Relaxed structures from a DFT study of a Si dangling bond (backed by three C) near the interface of SiO2 on 4H-SiC(11-20)

They can include metastable forms and reference structures, such as a clean host or a free molecule. Learned potentials proposed many of the starting structures, and made any amorphous part.

A periodic cell (C80H3O57Si106, net moment 1 μB), relaxed in HSE06:
246
Lattice="10.6618 0 0 0 10.0772 0 0.455 0.5969 26.1351" pbc="T T T"
C 8.104 2.113 0.542
Si 2.8 0.15 0.632
C 2.828 2.074 0.594
C 6.416 9.518 0.621
Si 8.117 0.209 0.73
Si 4.572 5.187 0.737
C 4.55 7.075 0.668
Si 6.343 7.619 0.675
Si 1.025 2.634 0.778
Si 6.331 2.724 0.784
C 0.935 4.529 0.793
C 6.336 4.594 0.837
Si 9.923 5.351 0.804
C 10.051 7.22 0.753
C 1.079 9.512 0.759
Si 1.175 7.668 0.902
Si 9.021 2.727 2.149
Si 5.449 0.145 2.168
Si 0.127 0.169 2.232
Si 3.698 2.664 2.193
C 7.272 7.106 2.232
Si 9.048 7.77 2.244
C 3.674 9.614 2.202
C 9.015 9.656 2.241
C 5.461 2.034 2.268
C 0.12 2.053 2.269
C 3.685 4.549 2.252
C 9.028 4.618 2.283
Si 1.913 5.159 2.3
Si 7.251 5.223 2.323
Si 3.72 7.71 2.257
C 1.985 7.029 2.383
C 2.793 2.057 3.744
C 8.133 2.086 3.727
C 6.357 9.614 3.73
Si 2.801 0.165 3.753
Si 8.127 0.193 3.766
Si 1.013 2.677 3.8
Si 6.351 2.68 3.789
C 1.018 4.559 3.827
C 6.35 4.57 3.823
Si 4.579 5.197 3.789
Si 9.913 5.212 3.816
C 4.614 7.097 3.78
C 9.918 7.113 3.79
Si 1.037 7.718 3.831
Si 6.381 7.73 3.772
C 1.028 9.607 3.769
Si 0.133 0.166 5.311
Si 5.464 0.165 5.287
C 0.127 2.057 5.329
C 5.463 2.058 5.319
Si 3.685 2.681 5.294
Si 9.017 2.692 5.296
C 3.688 4.572 5.322
C 9.02 4.579 5.337
Si 1.915 5.201 5.344
Si 7.244 5.207 5.342
C 7.256 7.103 5.314
Si 3.701 7.722 5.311
Si 9.026 7.732 5.321
C 3.689 9.611 5.294
C 9.014 9.623 5.303
C 1.925 7.097 5.352
Si 2.799 0.166 6.835
Si 8.128 0.172 6.841
C 2.795 2.06 6.831
C 8.125 2.065 6.838
C 4.588 7.099 6.842
Si 6.361 7.726 6.844
C 1.022 9.615 6.85
C 6.352 9.615 6.831
Si 1.018 2.685 6.863
Si 6.349 2.685 6.856
C 1.024 4.573 6.874
C 6.354 4.575 6.869
Si 4.581 5.205 6.856
Si 9.912 5.209 6.864
C 9.917 7.105 6.855
Si 1.031 7.726 6.871
C 5.458 2.062 8.391
C 10.787 2.065 8.403
Si 3.681 2.684 8.37
Si 9.013 2.689 8.383
C 3.691 4.573 8.389
C 9.022 4.578 8.392
Si 1.917 5.206 8.404
Si 7.247 5.208 8.397
C 1.922 7.102 8.399
C 7.253 7.103 8.379
Si 3.697 7.724 8.374
Si 9.026 7.729 8.386
C 3.685 9.612 8.373
C 9.015 9.618 8.378
Si 5.461 10.245 8.374
Si 10.791 10.249 8.388
C 2.786 2.058 9.895
C 8.118 2.065 9.92
Si 1.012 2.689 9.947
Si 6.343 2.687 9.934
C 1.029 4.577 9.942
C 6.36 4.576 9.933
Si 4.585 5.204 9.923
Si 9.917 5.209 9.921
C 4.593 7.097 9.896
C 9.924 7.104 9.918
Si 1.033 7.73 9.929
Si 6.367 7.727 9.911
C 1.013 9.622 9.927
C 6.347 9.617 9.912
Si 2.791 10.243 9.91
Si 8.123 10.247 9.913
Si 3.67 2.682 11.423
C 7.282 7.105 11.437
Si 3.705 7.714 11.421
C 3.678 9.603 11.445
C 9.007 9.623 11.447
Si 5.442 10.252 11.446
C 5.443 2.066 11.474
C 10.77 2.082 11.505
Si 9 2.692 11.458
C 3.696 4.563 11.457
C 9.034 4.58 11.452
Si 1.93 5.211 11.474
Si 7.257 5.208 11.462
C 1.931 7.104 11.456
Si 9.052 7.736 11.454
Si 10.781 10.26 11.467
C 2.726 2.03 12.893
C 4.652 7.04 12.89
Si 6.385 7.743 12.946
C 8.082 2.049 12.99
Si 6.324 2.687 13.032
C 1.081 4.623 13.046
C 6.376 4.571 13.015
Si 4.598 5.162 12.997
Si 9.949 5.233 12.964
C 9.955 7.115 12.996
Si 1.074 7.747 13.005
C 0.999 9.622 13
C 6.304 9.633 12.977
Si 2.766 10.23 12.977
Si 8.083 10.229 12.977
Si 1.012 2.725 13.056
Si 3.563 2.608 14.405
Si 8.977 2.734 14.436
Si 3.86 7.687 14.386
C 9.033 4.614 14.471
Si 7.282 5.306 14.491
C 2.078 7.215 14.526
C 7.26 7.166 14.493
Si 9.02 7.705 14.517
C 3.713 9.529 14.471
C 8.987 9.561 14.455
Si 10.696 10.222 14.5
C 5.349 2.045 14.565
C 10.724 2.043 14.583
C 3.723 4.509 14.586
Si 1.99 5.335 14.592
Si 5.441 10.225 14.564
H 8.495 9.938 15.359
O 4.756 7.279 15.725
O 0.959 5.071 15.817
O 9.695 6.927 15.841
O 3.048 9.506 15.773
O 6.198 9.475 15.817
O 5.494 2.696 15.854
O 6.425 5.02 15.85
Si 10.014 5.321 15.902
Si 1.786 8.424 15.95
O 0.553 9.467 15.85
O 8.469 2.342 15.961
O 0.349 2.442 15.967
Si 4.99 4.276 15.983
Si 6.292 7.831 15.963
Si 9.704 2.815 16.929
O 9.609 4.432 17.205
O 1.672 7.638 17.344
O 4.359 4.594 17.42
O 6.931 7.508 17.422
O 9.711 2.086 18.333
Si 1.719 7.809 18.946
Si 7.153 8.128 18.915
Si 4.544 4.282 18.985
O 8.593 8.878 18.983
O 3.29 8.056 19.238
O 5.844 9.053 19.154
O 3.996 2.82 19.298
O 0.61 8.922 19.346
O 6.104 4.335 19.37
O 3.718 10.446 19.633
O 1.387 6.485 19.826
Si 9.325 2.132 19.897
O 3.726 5.332 19.871
Si 4.398 9.033 19.869
Si 9.822 9.221 20.002
O 7.776 2.484 20.12
O 7.188 7.082 20.137
Si 3.307 1.755 20.262
O 1.718 2.001 20.272
O 9.676 0.677 20.448
Si 6.878 3.708 20.644
O 10.175 3.215 20.734
Si 2.457 5.719 20.781
Si 0.994 2.995 21.317
O 7.734 4.879 21.331
O 1.744 4.419 21.399
O 9.727 8.434 21.4
O 4.588 8.661 21.427
Si 7.171 6.364 21.584
O 3.734 1.795 21.815
O 5.832 3.234 21.755
O 3.017 6.622 22.008
O 5.655 6.376 22.162
Si 4.403 7.376 22.388
Si 5.015 2.217 22.681
O 8.108 7.021 22.723
O 1.015 2.326 22.798
Si 8.989 8.366 22.826
O 5.91 0.936 23.017
O 7.995 9.588 23.154
Si 7.201 0.669 23.95
O 4.392 7.884 23.917
O 8.089 2.026 23.963
O 4.543 2.92 24.044
O 10.129 8.282 23.979
O 10.045 3.775 24.079
Si 0.863 3.141 24.182
O 2.229 4.024 24.366
O 7.598 4.557 24.465
Si 8.652 3.304 24.778
Si 3.645 3.666 25.139
Si 3.958 8.343 25.391
Si 10.302 8.975 25.421
O 6.486 10.473 25.406
Si 7.771 5.787 25.534
O 7.449 7.405 25.487
O 3.871 9.979 25.498
O 9.149 10.107 25.548
O 0.769 2.45 25.647
O 4.321 5.09 25.555
O 0.966 9.949 25.553
O 9.378 5.642 25.708
O 2.472 7.74 25.721
H 6.016 2.886 25.752
H 1.915 5.526 26.058

A periodic cell (C80H3O57Si106, charge -1), relaxed in HSE06:
246
Lattice="10.6618 0 0 0 10.0772 0 0.455 0.5969 26.1351" pbc="T T T"
C 8.105 2.114 0.542
Si 2.801 0.149 0.633
C 2.827 2.074 0.594
C 6.416 9.519 0.62
Si 8.118 0.209 0.732
Si 4.573 5.186 0.737
C 4.55 7.074 0.665
Si 6.343 7.619 0.676
Si 1.024 2.633 0.778
Si 6.332 2.725 0.784
C 0.936 4.53 0.792
C 6.337 4.595 0.836
Si 9.923 5.351 0.806
C 10.051 7.22 0.752
C 1.079 9.512 0.759
Si 1.175 7.669 0.904
Si 5.45 0.146 2.17
Si 0.128 0.169 2.234
Si 3.698 2.664 2.194
Si 9.021 2.727 2.151
C 7.272 7.107 2.23
Si 9.048 7.77 2.246
C 3.675 9.614 2.201
C 9.016 9.657 2.24
C 5.462 2.034 2.265
C 0.12 2.053 2.267
C 3.686 4.549 2.25
C 9.029 4.619 2.282
Si 1.913 5.159 2.302
Si 7.252 5.223 2.325
Si 3.721 7.71 2.258
C 1.986 7.03 2.381
C 2.794 2.057 3.741
C 8.134 2.087 3.725
C 6.358 9.615 3.728
Si 2.802 0.165 3.756
Si 8.128 0.194 3.769
Si 1.013 2.678 3.802
Si 6.351 2.68 3.791
C 1.018 4.56 3.825
C 6.35 4.571 3.821
Si 4.58 5.198 3.792
Si 9.913 5.212 3.819
C 4.615 7.098 3.778
C 9.918 7.113 3.789
Si 1.038 7.718 3.834
Si 6.382 7.731 3.774
C 1.029 9.608 3.768
Si 0.135 0.167 5.316
Si 5.465 0.166 5.291
C 0.128 2.057 5.326
C 5.463 2.058 5.315
Si 3.685 2.682 5.296
Si 9.018 2.692 5.3
C 3.689 4.573 5.319
C 9.02 4.579 5.335
Si 1.916 5.202 5.348
Si 7.245 5.207 5.346
C 7.257 7.103 5.311
Si 3.702 7.723 5.314
Si 9.027 7.733 5.324
C 3.69 9.612 5.292
C 9.015 9.624 5.302
C 1.925 7.097 5.351
Si 2.8 0.168 6.841
Si 8.129 0.172 6.846
C 2.795 2.062 6.825
C 8.126 2.066 6.834
C 4.588 7.1 6.84
Si 6.362 7.727 6.849
C 1.022 9.615 6.849
C 6.353 9.615 6.829
Si 1.019 2.685 6.868
Si 6.349 2.685 6.859
C 1.024 4.574 6.872
C 6.355 4.575 6.867
Si 4.581 5.205 6.861
Si 9.913 5.209 6.869
C 9.918 7.106 6.853
Si 1.032 7.727 6.876
C 5.459 2.063 8.385
C 10.788 2.066 8.4
Si 3.681 2.685 8.374
Si 9.014 2.689 8.389
C 3.692 4.575 8.386
C 9.022 4.578 8.39
Si 1.918 5.206 8.411
Si 7.247 5.208 8.403
C 1.922 7.103 8.397
C 7.253 7.103 8.376
Si 3.698 7.726 8.38
Si 9.027 7.73 8.392
C 3.686 9.613 8.372
C 9.016 9.618 8.376
Si 5.461 10.246 8.38
Si 10.793 10.25 8.395
C 2.79 2.062 9.886
C 8.118 2.066 9.915
Si 6.341 2.686 9.938
C 1.029 4.577 9.94
C 6.359 4.576 9.93
Si 4.583 5.203 9.932
Si 9.918 5.208 9.927
C 4.593 7.098 9.893
C 9.925 7.104 9.915
Si 1.035 7.731 9.936
Si 6.366 7.728 9.916
C 1.015 9.623 9.926
C 6.347 9.617 9.911
Si 8.122 10.248 9.919
Si 2.793 10.25 9.921
Si 1.017 2.688 9.955
Si 3.667 2.68 11.445
C 9.031 4.58 11.449
C 7.282 7.103 11.434
Si 3.707 7.719 11.428
C 3.676 9.606 11.449
C 9.008 9.623 11.445
C 5.445 2.066 11.462
C 10.77 2.083 11.503
Si 9.002 2.69 11.462
C 3.696 4.565 11.453
Si 1.933 5.207 11.482
Si 7.252 5.204 11.47
C 1.932 7.104 11.454
Si 9.05 7.736 11.457
Si 5.438 10.256 11.454
Si 10.785 10.264 11.475
C 2.739 2.036 12.882
C 4.654 7.041 12.883
Si 6.379 7.746 12.943
C 8.077 2.051 12.981
Si 6.298 2.679 13.044
C 1.079 4.62 13.045
C 6.371 4.568 13.013
Si 4.584 5.151 13.017
Si 9.953 5.228 12.966
C 9.956 7.113 12.991
Si 1.076 7.746 13.009
C 1 9.621 13.002
C 6.306 9.633 12.977
Si 8.08 10.234 12.98
Si 2.766 10.257 12.995
Si 1.041 2.716 13.067
Si 8.972 2.731 14.429
Si 3.858 7.683 14.384
C 9.028 4.613 14.468
Si 7.27 5.303 14.492
C 2.072 7.205 14.52
C 7.263 7.167 14.485
Si 9.02 7.706 14.511
C 3.712 9.525 14.484
C 8.992 9.562 14.454
Si 10.704 10.226 14.503
C 5.345 2.041 14.552
C 10.72 2.044 14.587
Si 3.432 2.477 14.61
C 3.724 4.523 14.572
Si 2.011 5.316 14.594
Si 5.435 10.242 14.572
H 8.493 9.938 15.355
O 4.759 7.277 15.722
O 5.565 2.719 15.812
O 0.957 5.071 15.813
O 9.693 6.927 15.837
O 3.07 9.448 15.803
O 6.202 9.47 15.817
Si 4.972 4.264 15.942
O 6.405 5.048 15.851
Si 10.016 5.32 15.892
Si 6.289 7.828 15.949
Si 1.786 8.405 15.941
O 0.561 9.459 15.85
O 8.449 2.346 15.955
O 0.323 2.443 15.977
Si 9.679 2.824 16.919
O 9.598 4.441 17.204
O 1.655 7.62 17.343
O 4.368 4.578 17.408
O 6.928 7.512 17.421
O 9.672 2.1 18.333
Si 1.716 7.797 18.935
Si 7.149 8.132 18.904
Si 4.551 4.267 18.96
O 8.591 8.883 18.987
O 3.292 8.031 19.236
O 5.841 9.059 19.161
O 4.042 2.794 19.304
O 6.106 4.344 19.379
O 0.615 8.916 19.352
O 3.682 10.424 19.639
O 1.383 6.48 19.828
Si 9.314 2.135 19.895
O 3.714 5.295 19.863
Si 4.39 9.023 19.86
Si 9.826 9.225 19.995
O 7.189 7.09 20.136
O 7.767 2.476 20.155
Si 3.311 1.75 20.253
O 1.726 2.023 20.263
O 9.685 0.681 20.443
O 10.17 3.214 20.735
Si 6.871 3.713 20.651
Si 2.457 5.71 20.772
Si 0.991 3.001 21.312
O 7.734 4.883 21.335
O 1.73 4.428 21.415
O 9.73 8.444 21.4
O 4.584 8.66 21.423
Si 7.174 6.37 21.578
O 3.736 1.784 21.81
O 5.826 3.249 21.771
O 3.025 6.611 21.999
O 5.661 6.381 22.166
Si 4.403 7.374 22.382
Si 5.011 2.217 22.678
O 8.111 7.025 22.72
O 1.014 2.325 22.795
Si 8.991 8.37 22.823
O 5.913 0.939 23.015
O 7.996 9.59 23.156
Si 7.201 0.671 23.949
O 4.386 7.883 23.913
O 8.091 2.027 23.964
O 4.535 2.908 24.047
O 10.129 8.285 23.979
O 10.046 3.776 24.079
Si 0.865 3.141 24.177
O 2.229 4.026 24.365
O 7.601 4.558 24.466
Si 8.654 3.305 24.779
Si 3.643 3.664 25.139
Si 3.957 8.342 25.389
Si 10.302 8.975 25.422
O 6.487 10.474 25.405
Si 7.772 5.788 25.534
O 7.449 7.406 25.485
O 3.87 9.979 25.496
O 9.15 10.108 25.548
O 0.771 2.451 25.643
O 4.324 5.087 25.553
O 0.966 9.95 25.552
H 6.019 2.891 25.749
O 9.38 5.645 25.707
O 2.47 7.74 25.72
H 1.914 5.526 26.057

A periodic cell (C160H7O114Si212, charge +1), relaxed in HSE06:
493
Lattice="10.6618 10.0772 0 -10.6618 10.0772 0 0.455 0.5969 26.1351" pbc="T T T"
C -2.557 12.191 0.543
C 8.104 12.19 0.543
C -4.246 9.519 0.62
C 6.415 9.518 0.622
Si -7.862 10.227 0.632
Si 2.8 10.228 0.632
C -7.836 12.151 0.598
C 2.829 12.151 0.593
Si 4.572 5.187 0.737
C -6.111 7.075 0.668
C 4.551 7.075 0.67
Si -4.319 7.619 0.674
Si 6.343 7.619 0.675
Si -2.544 10.286 0.73
Si 8.117 10.286 0.73
Si 4.572 15.264 0.736
Si 1.025 2.634 0.781
C 0.935 4.53 0.795
C -4.326 4.594 0.837
Si -0.739 5.351 0.803
C -0.611 7.22 0.754
C -9.584 9.512 0.759
C 1.079 9.512 0.76
Si 1.026 12.711 0.776
Si -4.33 12.802 0.783
Si 6.331 12.802 0.784
C 0.936 14.607 0.792
C -4.326 14.671 0.838
Si -0.739 15.428 0.803
C -0.611 17.297 0.753
Si 1.175 7.669 0.903
Si 1.175 17.746 0.902
Si -1.641 2.727 2.148
Si -1.64 12.804 2.147
Si 0.126 0.169 2.231
C -3.39 7.106 2.232
C 7.272 7.106 2.233
Si -1.614 7.77 2.243
C -6.988 9.614 2.203
C 3.674 9.614 2.204
C -1.646 9.656 2.241
C 9.015 9.656 2.241
Si -5.213 10.223 2.167
Si 0.127 10.247 2.231
Si 5.449 10.223 2.168
Si -6.964 12.742 2.193
Si 3.698 12.742 2.192
Si -1.614 17.847 2.243
C 0.119 2.053 2.272
C 3.685 4.548 2.254
C -1.634 4.618 2.283
Si -3.411 5.223 2.322
Si 1.912 5.16 2.299
Si -6.942 7.71 2.256
Si 3.72 7.711 2.257
C -5.2 12.111 2.269
C 0.121 12.13 2.269
C 5.461 12.111 2.269
C 3.685 14.626 2.253
C -1.634 14.695 2.283
Si 1.913 15.236 2.298
Si -3.41 15.3 2.322
C 1.985 7.03 2.384
C 1.985 17.107 2.383
C -4.305 9.614 3.73
C 6.357 9.614 3.731
C -7.869 12.134 3.747
C 2.793 12.134 3.746
C -2.528 12.163 3.729
C 8.133 12.163 3.729
Si 1.012 2.678 3.799
C -4.313 4.57 3.824
C 1.017 4.559 3.828
Si -0.75 5.212 3.815
Si 4.579 5.198 3.788
C -6.048 7.097 3.781
C -0.744 7.113 3.791
C 4.614 7.097 3.782
Si -4.281 7.73 3.77
Si 1.037 7.718 3.83
Si 6.381 7.731 3.771
C -9.634 9.607 3.77
C 1.028 9.607 3.771
Si -7.862 10.242 3.751
Si 2.8 10.242 3.752
Si -2.535 10.271 3.765
Si 8.126 10.271 3.765
Si -4.31 12.757 3.788
Si 1.013 12.755 3.798
Si 6.351 12.757 3.788
C -4.313 14.647 3.824
C 1.017 14.636 3.827
Si -0.749 15.289 3.814
Si 4.579 15.274 3.788
C -0.744 17.19 3.791
Si 1.037 17.794 3.829
Si 0.132 0.166 5.309
C 0.127 2.056 5.331
Si -1.646 2.692 5.294
C -1.643 4.578 5.338
C 3.688 4.571 5.324
Si -3.418 5.207 5.34
Si 1.915 5.202 5.342
C -3.406 7.103 5.315
C 7.256 7.103 5.316
Si -6.961 7.721 5.309
Si -1.637 7.733 5.319
Si 3.701 7.723 5.309
C -6.973 9.611 5.295
C -1.648 9.624 5.304
C 3.689 9.611 5.296
C 9.014 9.623 5.305
Si -5.198 10.242 5.284
Si 0.133 10.244 5.309
Si 5.464 10.243 5.285
C -5.199 12.135 5.321
C 0.128 12.134 5.33
C 5.463 12.135 5.32
Si -6.977 12.759 5.292
Si -1.644 12.769 5.294
Si 3.685 12.759 5.293
C 3.688 14.649 5.323
C -1.643 14.656 5.338
Si -3.417 15.284 5.339
Si 1.915 15.278 5.342
Si -1.636 17.81 5.319
C 1.925 7.097 5.354
C 1.925 17.174 5.353
C -6.074 7.099 6.843
C 4.588 7.099 6.845
Si -4.301 7.726 6.842
Si 6.361 7.727 6.843
C -4.31 9.615 6.832
C 6.352 9.615 6.833
Si -7.864 10.242 6.832
Si -2.534 10.249 6.839
Si 2.798 10.244 6.835
Si 8.127 10.249 6.839
C -7.868 12.137 6.836
C -2.536 12.143 6.84
C 2.795 12.138 6.835
C 8.125 12.142 6.84
Si 1.016 2.685 6.861
C -4.308 4.574 6.87
C 1.023 4.573 6.875
Si -0.751 5.209 6.862
Si 4.581 5.206 6.852
C -0.745 7.105 6.856
Si 1.03 7.727 6.868
C -9.641 9.614 6.851
C 1.021 9.615 6.852
Si -4.311 12.763 6.852
Si 1.018 12.762 6.862
Si 6.348 12.763 6.854
C -4.308 14.652 6.871
C 1.024 14.65 6.875
Si -0.749 15.286 6.862
Si 4.58 15.281 6.854
C -0.745 17.182 6.856
Si 1.03 17.802 6.869
C 0.124 2.064 8.405
Si -1.651 2.69 8.382
C -1.64 4.578 8.393
C 3.69 4.572 8.392
Si -3.415 5.208 8.394
Si 1.915 5.208 8.4
C -3.409 7.103 8.38
C 1.922 7.103 8.4
C 7.253 7.103 8.381
Si -6.965 7.721 8.371
Si -1.636 7.729 8.384
Si 3.696 7.726 8.371
C -6.976 9.612 8.373
C -1.647 9.618 8.38
C 3.685 9.613 8.377
C 9.014 9.618 8.38
Si -5.201 10.243 8.37
Si 0.129 10.249 8.386
Si 5.46 10.246 8.373
C -5.204 12.139 8.394
C 0.126 12.142 8.407
C 5.458 12.139 8.393
Si -6.979 12.763 8.364
Si -1.647 12.767 8.38
Si 3.681 12.761 8.372
C -1.64 14.655 8.394
C 3.691 14.65 8.391
Si -3.412 15.287 8.392
Si 1.917 15.283 8.402
C 1.922 17.179 8.401
Si -1.635 17.806 8.385
Si 0.127 20.324 8.384
Si 1.003 2.691 9.942
C -4.301 4.576 9.934
C 1.029 4.577 9.942
Si -0.748 5.21 9.918
Si 4.589 5.209 9.913
C -6.067 7.096 9.897
C -0.737 7.104 9.919
C 4.593 7.098 9.899
Si -4.294 7.725 9.908
Si 1.032 7.732 9.926
Si 6.368 7.73 9.91
C -9.65 9.621 9.928
C -4.314 9.617 9.912
C 1.013 9.622 9.929
C 6.346 9.618 9.915
Si -7.874 10.232 9.903
Si -2.537 10.246 9.911
Si 2.791 10.244 9.911
Si 8.122 10.248 9.912
C -7.883 12.13 9.899
C -2.543 12.142 9.924
C 2.787 12.135 9.902
C 8.119 12.142 9.923
Si -4.312 12.766 9.925
Si 1.014 12.767 9.947
Si 6.342 12.764 9.933
C -4.301 14.654 9.934
C 1.03 14.654 9.944
Si -0.742 15.287 9.918
Si 4.585 15.279 9.922
C -0.738 17.181 9.919
Si 1.033 17.804 9.928
C -3.379 7.106 11.438
C 7.282 7.107 11.441
Si -6.955 7.705 11.42
Si 3.701 7.721 11.418
C -6.982 9.601 11.44
C -1.654 9.623 11.448
C 9.006 9.624 11.449
Si -5.217 10.243 11.44
Si 5.442 10.254 11.447
Si -6.985 12.763 11.385
Si 3.667 12.758 11.43
C 0.109 2.081 11.507
Si -1.666 2.692 11.459
C -1.628 4.58 11.453
C 3.695 4.561 11.46
Si -3.407 5.207 11.46
Si 1.923 5.217 11.467
C 1.93 7.106 11.457
Si -1.61 7.736 11.452
C 3.678 9.605 11.452
Si 0.122 10.26 11.468
C -5.221 12.143 11.479
C 5.444 12.144 11.477
C 0.11 12.159 11.512
Si -1.655 12.771 11.454
C 3.697 14.64 11.458
C -1.626 14.657 11.453
Si -3.395 15.291 11.453
Si 1.931 15.286 11.474
C 1.931 17.182 11.458
Si -1.608 17.814 11.454
Si 0.117 20.334 11.464
C -6.009 7.036 12.894
C 4.65 7.044 12.895
Si -4.276 7.736 12.946
C -7.955 12.094 12.916
C 2.733 12.114 12.909
C -4.284 4.572 13.015
C 1.08 4.624 13.043
Si -0.722 5.236 12.964
Si 4.623 5.189 12.966
C -0.706 7.116 12.998
Si 6.392 7.746 12.95
Si 1.072 7.751 13.004
C -4.355 9.633 12.976
C 0.999 9.624 13.003
C 6.303 9.632 12.982
Si -7.891 10.197 12.97
Si -2.572 10.222 12.978
Si 2.764 10.237 12.983
Si 8.081 10.229 12.978
C -2.575 12.122 12.994
C 8.083 12.126 12.994
Si -4.307 12.77 13.009
Si 6.327 12.765 13.031
C -4.28 14.648 13.014
C 1.083 14.703 13.048
Si 4.597 15.234 13
Si -0.707 15.312 12.964
C -0.706 17.194 12.998
Si 1.076 17.819 13.007
C 1 19.7 13.001
Si 0.981 2.735 13.054
Si 1.018 12.804 13.06
Si -6.939 12.821 14.139
Si -1.689 2.734 14.442
Si -6.801 7.676 14.391
Si 3.86 7.693 14.395
Si 3.568 12.677 14.43
Si -1.679 12.814 14.44
C -1.629 4.615 14.474
Si -3.382 5.306 14.492
C -3.402 7.167 14.496
C 2.079 7.212 14.525
C 7.26 7.162 14.5
Si -1.642 7.705 14.521
C -6.946 9.523 14.463
C 3.713 9.53 14.48
C -1.674 9.561 14.461
C 8.983 9.559 14.456
Si 0.036 10.222 14.504
Si 10.69 10.22 14.5
C -1.623 14.693 14.47
Si -3.368 15.383 14.493
C 2.078 17.296 14.533
Si -1.639 17.781 14.521
C 0.061 2.042 14.581
C 3.716 4.497 14.611
Si 1.962 5.348 14.583
Si -5.219 10.198 14.554
Si 5.443 10.228 14.57
C -5.328 12.114 14.593
C 0.061 12.119 14.589
C 5.356 12.125 14.558
C 3.725 14.58 14.584
Si 1.994 15.41 14.596
H -2.166 9.939 15.364
H 8.495 9.937 15.361
H 2.878 12.167 15.631
O -5.907 7.288 15.734
O 4.761 7.26 15.72
O -7.63 9.546 15.749
O 0.956 5.068 15.816
O -0.965 6.927 15.843
O -4.463 9.478 15.816
O 3.061 9.477 15.789
O 6.194 9.47 15.821
O 5.485 12.776 15.85
O -4.227 15.062 15.846
O 0.962 15.144 15.821
O -0.962 17.004 15.842
O -4.236 5.022 15.853
Si -0.654 5.321 15.909
O 0.562 9.467 15.851
O -5.212 12.746 15.882
Si -0.643 15.398 15.908
O 0.549 19.552 15.854
O 0.372 2.443 15.957
Si -4.366 7.829 15.971
Si 6.292 7.83 15.972
Si 1.784 8.414 15.961
O -2.21 12.427 15.957
O 8.487 12.413 15.97
O 0.329 12.519 15.976
Si -5.658 14.344 16.018
Si 4.989 14.359 15.986
Si 1.785 18.512 15.953
Si -0.936 2.809 16.935
Si -0.978 12.893 16.937
O -1.041 4.425 17.208
O -1.062 14.511 17.206
O 1.662 7.619 17.347
O 1.683 17.731 17.346
O 4.354 4.595 17.433
O -3.721 7.511 17.423
O 6.926 7.498 17.427
O 4.355 14.675 17.419
O -0.909 2.078 18.335
O -0.983 12.161 18.336
Si -3.504 8.129 18.922
Si 7.148 8.123 18.923
Si 1.718 7.801 18.952
O -2.066 8.882 18.984
O 8.589 8.87 18.981
Si -6.123 14.36 19.008
Si 4.539 14.361 18.986
Si 1.718 17.895 18.953
O -4.818 9.051 19.148
O -7.374 8.063 19.245
O 3.289 8.056 19.226
O 5.839 9.05 19.151
O 0.609 8.915 19.344
O -6.7 12.908 19.301
O 4.005 12.892 19.291
O 0.604 19.006 19.342
O -4.558 14.389 19.366
O 6.099 14.428 19.368
O 3.712 10.445 19.637
O -6.929 10.453 19.624
O 1.391 6.477 19.832
O 1.382 16.569 19.824
Si -1.33 2.133 19.894
O 3.738 5.348 19.883
Si -6.259 9.036 19.872
Si 4.394 9.032 19.869
Si -1.343 12.204 19.909
O 3.713 15.405 19.868
Si -0.837 9.218 20.007
Si -0.847 19.296 20.004
O -3.47 7.083 20.14
O 7.18 7.074 20.14
O -2.892 12.546 20.145
O 7.783 12.579 20.079
O 1.708 1.976 20.282
Si -7.363 11.825 20.27
Si 3.308 11.836 20.261
O 1.72 12.092 20.265
O 9.658 10.751 20.448
O -0.974 10.751 20.451
Si 6.882 13.789 20.633
O -0.485 3.211 20.74
O -0.49 13.294 20.729
Si -3.788 13.776 20.655
Si 2.458 5.716 20.793
Si 2.449 15.801 20.783
Si 0.994 2.984 21.324
O -2.926 4.879 21.328
Si 0.992 13.078 21.316
O -2.934 14.952 21.332
O 1.757 4.402 21.393
O -0.935 8.428 21.402
O -6.066 8.666 21.429
O 4.582 8.654 21.425
O 1.732 14.506 21.404
O -0.937 18.508 21.4
Si -3.49 6.362 21.587
Si -3.495 16.437 21.59
O 5.845 13.295 21.742
O -6.932 11.862 21.819
O 3.733 11.88 21.814
O -4.849 13.316 21.756
O 3.012 6.618 22.02
O 3.016 16.707 22.003
O -5.009 6.374 22.159
O 5.652 6.373 22.167
Si -6.258 7.378 22.388
Si 4.4 7.374 22.394
O -2.556 7.019 22.727
Si -5.652 12.29 22.687
Si 5.019 12.294 22.678
O -2.555 17.095 22.724
O 1.015 2.32 22.806
Si -1.672 8.364 22.83
O 1.013 12.403 22.794
Si -1.674 18.441 22.829
O -4.748 11.014 23.015
O 5.905 11.008 23.019
O -2.665 9.587 23.154
O 7.992 9.585 23.155
O -6.269 7.884 23.917
O 4.394 7.886 23.92
Si -3.459 10.745 23.95
O -0.532 8.28 23.981
Si 7.197 10.743 23.95
O -2.571 12.103 23.963
O 8.085 12.101 23.963
O -6.124 12.99 24.049
O 4.552 13.007 24.037
O -0.533 18.358 23.98
O -0.619 3.771 24.079
O -0.616 13.853 24.078
Si 0.861 3.139 24.187
Si 0.863 13.217 24.18
O 2.225 4.023 24.37
O 2.23 14.098 24.364
O -3.065 4.556 24.466
O -3.064 14.633 24.466
Si -2.013 3.302 24.776
Si -2.009 13.381 24.777
Si 3.642 3.666 25.141
Si 3.648 13.744 25.135
Si -6.704 8.344 25.391
Si 3.958 8.344 25.393
Si -0.359 8.975 25.421
O -4.175 10.473 25.405
O 6.484 10.471 25.408
Si -0.36 19.052 25.421
Si -2.891 5.786 25.533
O -3.212 7.405 25.487
O 7.449 7.405 25.488
O -6.79 9.98 25.498
O 3.871 9.98 25.499
O -1.512 10.106 25.548
O 9.149 10.106 25.548
Si -2.891 15.864 25.533
O 4.32 5.089 25.556
O 0.966 9.948 25.554
O 0.77 12.527 25.646
O 4.32 15.169 25.555
O 0.965 20.026 25.554
O 0.767 2.449 25.652
O -1.283 5.641 25.707
O 2.472 7.739 25.723
O -1.284 15.719 25.708
O 2.472 17.817 25.721
H -4.647 12.963 25.754
H 6.014 12.962 25.754
H 1.914 5.525 26.059
H 1.915 15.604 26.057
